Relaxed structures: Imma Zn2SnO4(001) [spinel (100)] on C2/m Ga2O3(100)

1 cell of Zn2SnO4(001) on 2 of Ga2O3(100), with [100] along [001]; the film is strained by −2.5% and −3.0% in the plane and +3.4% along its normal. The learned potential PET-MAD placed the film on the substrate, for up to three pairs of terminations. DFT then relaxed up to 6 Å on each side of the interface, with the rest of the substrate held and the rest of the film rigid, and the same atoms of each slab alone.

The interface (32 Ga, 96 O, 12 Sn and 24 Zn atoms), relaxed in r2SCAN+rVV10:
164
Lattice="0 5.807 0 -6.0793 0 0 0 0 64" pbc="T T F"
O -4.562 1.219 7.634
O -1.522 1.219 7.634
O -4.56 4.522 7.652
O -1.52 4.522 7.652
Ga -3.042 5.777 7.911
Ga -0.002 5.777 7.911
Ga -4.56 2.866 8.511
Ga -1.52 2.866 8.511
O -3.04 2.854 9.573
O 0 2.854 9.573
O -3.04 5.8 9.802
O 0 5.8 9.802
Ga -4.559 5.769 10.816
Ga -1.52 5.769 10.816
Ga -3.042 2.958 11.522
Ga -0.002 2.958 11.522
O -4.561 1.573 11.727
O -1.521 1.573 11.727
O -4.561 4.153 11.657
O -1.522 4.153 11.657
O -3.04 2.749 13.546
O 0 2.749 13.546
O -3.04 0.141 13.634
O 0 0.141 13.634
Ga -4.559 1.353 13.714
Ga -1.52 1.353 13.714
Ga -3.04 4.341 14.521
Ga 0 4.341 14.521
O -4.559 1.485 15.644
O -1.52 1.485 15.644
O -4.559 4.299 15.56
O -1.52 4.299 15.56
Ga -3.04 1.442 16.683
Ga 0 1.442 16.683
Ga -4.559 4.431 17.49
Ga -1.52 4.431 17.49
O -3.04 5.643 17.57
O 0 5.643 17.57
O -3.04 3.035 17.658
O 0 3.035 17.658
O -4.559 4.206 19.487
O -1.52 4.206 19.487
O -4.559 1.599 19.575
O -1.52 1.599 19.575
Ga -3.04 2.811 19.655
Ga 0 2.811 19.655
Ga -4.559 5.799 20.463
Ga -1.52 5.799 20.463
O -3.04 5.756 21.502
O 0 5.756 21.502
O -3.04 2.943 21.585
O 0 2.943 21.585
Ga -4.559 2.9 22.624
Ga -1.52 2.9 22.624
Ga -3.04 0.081 23.432
Ga 0 0.081 23.432
O -4.559 1.293 23.512
O -1.52 1.293 23.512
O -4.559 4.492 23.6
O -1.52 4.492 23.6
O -3.039 5.662 25.435
O 0 5.671 25.429
O -3.04 3.043 25.536
O 0 3.006 25.503
Ga -4.577 4.24 25.56
Ga -1.502 4.24 25.56
Ga -3.039 1.435 26.437
Ga 0 1.431 26.477
O -4.543 1.423 27.508
O -1.536 1.423 27.508
O -4.606 4.376 27.462
O -1.474 4.377 27.462
Ga -3.04 4.344 28.352
Ga 0 4.347 28.561
O -3.039 0.021 29.512
O 0 0.113 29.513
Ga -4.535 1.436 29.497
Ga -1.544 1.437 29.497
O 0 2.767 29.498
O -3.04 2.855 29.499
Zn -3.04 4.344 31.021
O -4.612 1.445 31.42
O -1.468 1.444 31.42
Zn 0 0.052 31.667
Zn 0 2.835 31.66
O -4.701 4.345 31.908
O -1.379 4.345 31.908
Zn -3.04 1.442 32.578
O -3.04 2.947 33.933
O 0 2.934 33.917
Sn -4.571 4.345 33.946
Sn -1.509 4.345 33.946
O -3.04 5.743 33.932
O 0 5.756 33.916
Zn 0 1.442 35.225
O -4.475 4.345 35.985
O -1.605 4.345 35.985
Zn -3.039 2.89 36.161
Zn -3.04 5.801 36.161
O -4.476 1.442 36.354
O -1.603 1.441 36.354
Zn -0.001 4.347 37.113
O -3.042 0.039 38.37
O -0.001 0.039 38.426
Sn -4.56 1.443 38.398
Sn -1.52 1.442 38.398
O -6.078 2.845 38.427
O -3.037 2.845 38.369
Zn -3.039 4.346 39.684
O -4.639 1.442 40.45
O -1.441 1.439 40.45
Zn -0.001 2.891 40.638
Zn -6.079 5.795 40.635
O -4.638 4.343 40.82
O -1.442 4.343 40.821
Zn -3.04 1.443 41.588
O -0.002 2.943 42.845
O -6.077 5.748 42.844
O -3.041 2.943 42.901
Sn -4.56 4.345 42.873
Sn -1.52 4.347 42.872
O -3.039 5.748 42.902
Zn -6.079 1.443 44.159
O -4.481 4.343 44.925
O -1.599 4.345 44.925
Zn -3.039 2.892 45.109
Zn -3.04 5.795 45.113
O -4.481 1.439 45.295
O -1.599 1.44 45.295
Zn -0.001 4.347 46.062
O -3.042 0.039 47.32
Sn -4.56 1.443 47.347
Sn -1.52 1.442 47.348
O -3.037 2.845 47.319
O -0.001 0.039 47.376
O -6.078 2.845 47.377
Zn -3.039 4.346 48.633
O -4.639 1.442 49.4
O -1.441 1.439 49.4
Zn -0.001 2.891 49.588
Zn -6.079 5.795 49.584
O -4.638 4.343 49.77
O -1.442 4.343 49.77
Zn -3.04 1.443 50.537
O -0.001 2.948 51.757
Sn -4.559 4.344 51.822
Sn -1.519 4.346 51.823
O -6.077 5.741 51.755
O -3.039 2.946 51.855
O -3.039 5.743 51.853
Zn -6.078 1.441 53.034
O -4.504 4.343 53.886
O -1.576 4.344 53.887
O -4.479 1.439 54.127
O -1.601 1.44 54.124
Zn -3.04 2.917 54.067
Zn -3.04 5.769 54.07
Zn 0 4.345 55.103
Sn -4.56 1.442 56.141
Sn -1.518 1.441 56.139
O -3.04 0.106 56.274
O -3.039 2.776 56.275
O -6.078 0.099 56.371
O 0.001 2.784 56.373

The strained slab of Imma Zn2SnO4(001) [spinel (100)] alone (48 O, 12 Sn and 24 Zn atoms), relaxed in r2SCAN+rVV10:
84
Lattice="0 5.807 0 -6.0793 0 0 0 0 38.4" pbc="T T F"
O -4.233 1.957 6.685
Zn -3.135 3.506 6.672
O -1.265 1.39 6.856
Zn -0.088 5.794 7.02
Zn -5.986 2.722 7.123
O -1.456 4.216 7.219
O -4.72 4.579 7.254
Zn -2.911 1.217 7.885
O -6.046 2.933 9.282
O -3.065 2.96 9.282
Sn -1.513 4.297 9.306
Sn -4.575 4.383 9.318
O -3.013 5.734 9.332
O -0.039 5.739 9.305
Zn -0.001 1.434 10.603
O -1.599 4.314 11.352
O -4.475 4.351 11.358
Zn -3.051 2.873 11.51
Zn -3.022 5.776 11.559
O -4.475 1.432 11.724
O -1.604 1.431 11.726
Zn 0 4.349 12.485
O -3.041 0.042 13.742
O -3.037 2.847 13.741
O -0.001 0.042 13.798
Sn -4.559 1.445 13.769
Sn -1.519 1.444 13.77
O -6.078 2.847 13.799
Zn -3.038 4.349 15.056
O -4.638 1.444 15.822
O -1.44 1.441 15.822
Zn 0 2.894 16.01
Zn -6.078 5.798 16.006
O -4.638 4.345 16.192
O -1.441 4.345 16.192
Zn -3.04 1.446 16.96
O -0.002 2.945 18.217
Sn -4.559 4.348 18.245
Sn -1.519 4.349 18.244
O -6.076 5.75 18.216
O -3.04 2.945 18.273
O -3.038 5.75 18.274
Zn -6.078 1.445 19.53
O -4.48 4.345 20.297
O -1.599 4.347 20.297
Zn -3.038 2.894 20.481
Zn -3.04 5.797 20.485
O -4.48 1.442 20.667
O -1.598 1.442 20.667
Zn 0 4.349 21.434
O -3.041 0.042 22.692
O -0.001 0.042 22.748
Sn -4.559 1.445 22.719
Sn -1.519 1.444 22.72
O -6.078 2.847 22.749
O -3.037 2.847 22.691
Zn -3.038 4.349 24.005
O -4.638 1.444 24.772
O -1.44 1.441 24.772
Zn 0 2.894 24.96
Zn -6.078 5.798 24.956
O -4.638 4.345 25.142
O -1.441 4.345 25.142
Zn -3.04 1.446 25.909
O 0 2.951 27.129
O -6.076 5.743 27.127
O -3.038 2.948 27.226
Sn -4.558 4.347 27.194
Sn -1.518 4.348 27.195
O -3.038 5.745 27.225
Zn -6.077 1.444 28.406
O -4.504 4.345 29.258
O -1.576 4.346 29.259
Zn -3.039 2.92 29.439
Zn -3.039 5.772 29.442
O -4.478 1.442 29.499
O -1.6 1.442 29.496
Zn 0 4.347 30.475
Sn -4.56 1.444 31.513
Sn -1.517 1.443 31.511
O -3.039 0.109 31.646
O -3.038 2.779 31.646
O -6.078 0.101 31.743
O -6.078 2.786 31.745

The interface (32 Ga, 96 O, 12 Sn and 24 Zn atoms), relaxed in r2SCAN+rVV10:
164
Lattice="0 5.807 0 -6.0793 0 0 0 0 64" pbc="T T F"
O -4.562 1.219 7.559
O -1.522 1.219 7.559
O -4.56 4.522 7.577
O -1.52 4.522 7.577
Ga -3.042 5.777 7.836
Ga -0.002 5.777 7.836
Ga -4.56 2.866 8.437
Ga -1.52 2.866 8.437
O -3.04 2.854 9.499
O 0 2.854 9.499
O -3.04 5.8 9.727
O 0 5.8 9.727
Ga -4.559 5.769 10.741
Ga -1.52 5.769 10.741
Ga -3.042 2.958 11.447
Ga -0.002 2.958 11.447
O -4.561 4.153 11.582
O -1.522 4.153 11.582
O -4.561 1.573 11.652
O -1.521 1.573 11.652
O -3.04 2.749 13.471
O 0 2.749 13.471
O -3.04 0.141 13.559
O 0 0.141 13.559
Ga -4.559 1.353 13.639
Ga -1.52 1.353 13.639
Ga -3.04 4.341 14.447
Ga 0 4.341 14.447
O -4.559 4.299 15.485
O -1.52 4.299 15.485
O -4.559 1.485 15.569
O -1.52 1.485 15.569
Ga -3.04 1.442 16.608
Ga 0 1.442 16.608
Ga -4.559 4.431 17.416
Ga -1.52 4.431 17.416
O -3.04 5.643 17.495
O 0 5.643 17.495
O -3.04 3.035 17.584
O 0 3.035 17.584
O -4.559 4.206 19.412
O -1.52 4.206 19.412
O -4.559 1.599 19.5
O -1.52 1.599 19.5
Ga -3.04 2.811 19.58
Ga 0 2.811 19.58
Ga -4.559 5.799 20.388
Ga -1.52 5.799 20.388
O -3.04 5.756 21.427
O 0 5.756 21.427
O -3.04 2.943 21.51
O 0 2.943 21.51
Ga -4.559 2.9 22.549
Ga -1.52 2.9 22.549
Ga -3.04 0.081 23.357
Ga 0 0.081 23.357
O -4.559 1.293 23.437
O -1.52 1.293 23.437
O -4.559 4.492 23.525
O -1.52 4.492 23.525
O -3.036 3.044 25.446
O -0.003 3.044 25.446
O -3.037 5.664 25.351
O -0.002 5.664 25.351
Ga -4.559 4.252 25.499
Ga -1.519 4.257 25.502
Ga -3.031 1.44 26.349
Ga -0.007 1.44 26.348
O -4.559 1.406 27.371
O -1.519 1.408 27.4
O -4.559 4.394 27.412
O -1.52 4.4 27.423
Ga -6.075 4.354 28.427
Ga -3.043 4.354 28.428
Ga -4.559 1.592 29.31
O -6.07 2.765 29.335
O -3.048 2.765 29.335
O -6.053 0.117 29.43
O -3.065 0.117 29.43
Ga -1.519 1.624 29.37
O -4.559 1.3 31.338
O -1.52 1.258 31.317
O -4.559 4.327 31.485
Sn -6.076 5.651 31.522
Sn -3.042 5.651 31.523
O -1.52 4.34 31.575
Zn -4.559 2.798 32.72
O -2.964 0.004 33.548
O -0.075 0.004 33.547
Zn -1.52 1.428 33.695
Zn -1.519 4.304 33.694
O -2.969 2.857 33.884
O -0.069 2.857 33.884
Zn -4.559 5.778 34.679
O -1.52 1.469 35.903
Sn -3.039 2.869 35.932
Sn 0 2.868 35.932
O -1.519 4.271 35.89
O -4.559 1.47 35.98
O -4.559 4.269 35.967
Zn -1.518 5.775 37.211
O -6 2.868 37.977
O -3.118 2.871 37.977
Zn -4.558 1.417 38.162
Zn -4.559 4.32 38.165
O -6 5.772 38.348
O -3.118 5.772 38.347
Zn -1.52 2.872 39.115
O -4.556 1.37 40.371
O -1.518 1.37 40.429
O -4.561 4.372 40.372
O -1.52 4.372 40.428
Sn -6.079 5.775 40.399
Sn -3.039 5.774 40.4
Zn -4.558 2.872 41.686
O -2.96 5.771 42.452
O -0.079 5.774 42.452
Zn -1.52 1.417 42.64
Zn -1.518 4.321 42.636
O -2.961 2.868 42.822
O -0.078 2.868 42.822
Zn -4.559 5.776 43.59
O -1.521 1.468 44.847
O -1.517 4.273 44.846
O -4.56 1.468 44.903
Sn -6.079 2.871 44.875
Sn -3.039 2.872 44.874
O -4.558 4.273 44.904
Zn -1.518 5.775 46.16
O -6 2.868 46.927
O -3.118 2.871 46.927
Zn -4.558 1.417 47.111
Zn -4.559 4.32 47.115
O -6 5.772 47.297
O -3.118 5.772 47.297
Zn -1.52 2.872 48.064
O -4.556 1.37 49.321
O -4.561 4.372 49.322
Sn -6.079 5.775 49.349
Sn -3.039 5.774 49.35
O -1.518 1.37 49.379
O -1.52 4.372 49.378
Zn -4.558 2.872 50.635
O -2.96 5.771 51.402
O -0.079 5.774 51.401
Zn -1.52 1.417 51.59
Zn -1.518 4.321 51.586
O -2.954 2.869 51.752
O -0.085 2.869 51.751
Zn -4.559 5.773 52.522
O -4.558 1.474 53.816
O -1.519 1.497 53.844
Sn -6.061 2.87 53.796
Sn -3.055 2.871 53.797
O -1.517 4.242 53.839
O -4.558 4.264 53.821
Zn -1.517 5.763 55.257
O -5.877 2.866 55.919
O -3.24 2.868 55.919
Zn -4.559 1.247 56.041
Zn -4.558 4.486 56.053
O -3.123 5.774 56.248
O -5.995 5.772 56.252
Zn -1.518 2.824 56.446

The strained slab of Imma Zn2SnO4(001) [spinel (100)] alone (48 O, 12 Sn and 24 Zn atoms), relaxed in r2SCAN+rVV10:
84
Lattice="0 5.807 0 -6.0793 0 0 0 0 38.4" pbc="T T F"
O -4.559 1.31 6.673
O -4.559 4.428 6.673
O -1.519 4.439 6.75
O -1.519 1.3 6.75
Sn -6.077 5.773 6.888
Sn -3.041 5.773 6.888
Zn -4.559 2.869 7.95
O -2.962 5.772 8.899
O -0.077 5.772 8.899
Zn -1.52 1.443 8.978
Zn -1.519 4.295 8.977
O -2.982 2.869 9.157
O -0.057 2.869 9.157
Zn -4.559 5.773 10.01
O -1.52 1.472 11.183
Sn -3.038 2.87 11.22
Sn -0.001 2.869 11.22
O -1.519 4.267 11.184
O -4.559 1.476 11.274
O -4.559 4.263 11.275
Zn -1.519 5.774 12.501
O -6 2.867 13.267
O -3.119 2.869 13.267
Zn -4.558 1.416 13.451
Zn -4.56 4.319 13.455
O -6.001 5.771 13.638
O -3.118 5.771 13.637
Zn -1.52 2.871 14.405
O -4.557 1.369 15.661
O -1.518 1.369 15.719
O -4.561 4.371 15.662
O -1.521 4.37 15.718
Sn -3.039 5.773 15.69
Sn 0 5.774 15.689
Zn -4.558 2.871 16.976
O -2.96 5.77 17.742
O -0.079 5.773 17.742
Zn -1.52 1.416 17.93
Zn -1.519 4.319 17.926
O -2.961 2.867 18.112
O -0.079 2.867 18.112
Zn -4.56 5.775 18.879
O -1.522 1.467 20.137
O -1.517 4.272 20.136
O -4.561 1.467 20.193
Sn -3.039 2.871 20.164
Sn 0 2.87 20.165
O -4.558 4.272 20.194
Zn -1.519 5.774 21.45
O -6 2.867 22.217
O -3.119 2.869 22.217
Zn -4.558 1.416 22.401
Zn -4.56 4.319 22.405
O -6.001 5.771 22.587
O -3.118 5.771 22.587
Zn -1.52 2.871 23.354
O -4.557 1.369 24.611
O -4.561 4.371 24.612
Sn -3.039 5.773 24.639
Sn 0 5.774 24.639
O -1.518 1.369 24.669
O -1.521 4.37 24.668
Zn -4.558 2.871 25.925
O -2.96 5.77 26.692
O -0.079 5.773 26.691
Zn -1.52 1.416 26.88
Zn -1.519 4.319 26.876
O -2.954 2.868 27.041
O -0.086 2.868 27.041
Zn -4.559 5.772 27.812
O -4.559 1.473 29.106
O -1.52 1.496 29.134
Sn -6.061 2.869 29.086
Sn -3.056 2.869 29.087
O -1.518 4.241 29.129
O -4.558 4.263 29.11
Zn -1.518 5.762 30.547
O -5.877 2.865 31.209
O -3.24 2.867 31.209
Zn -4.559 1.246 31.33
Zn -4.558 4.485 31.343
O -5.996 5.771 31.542
O -3.124 5.773 31.538
Zn -1.519 2.823 31.736
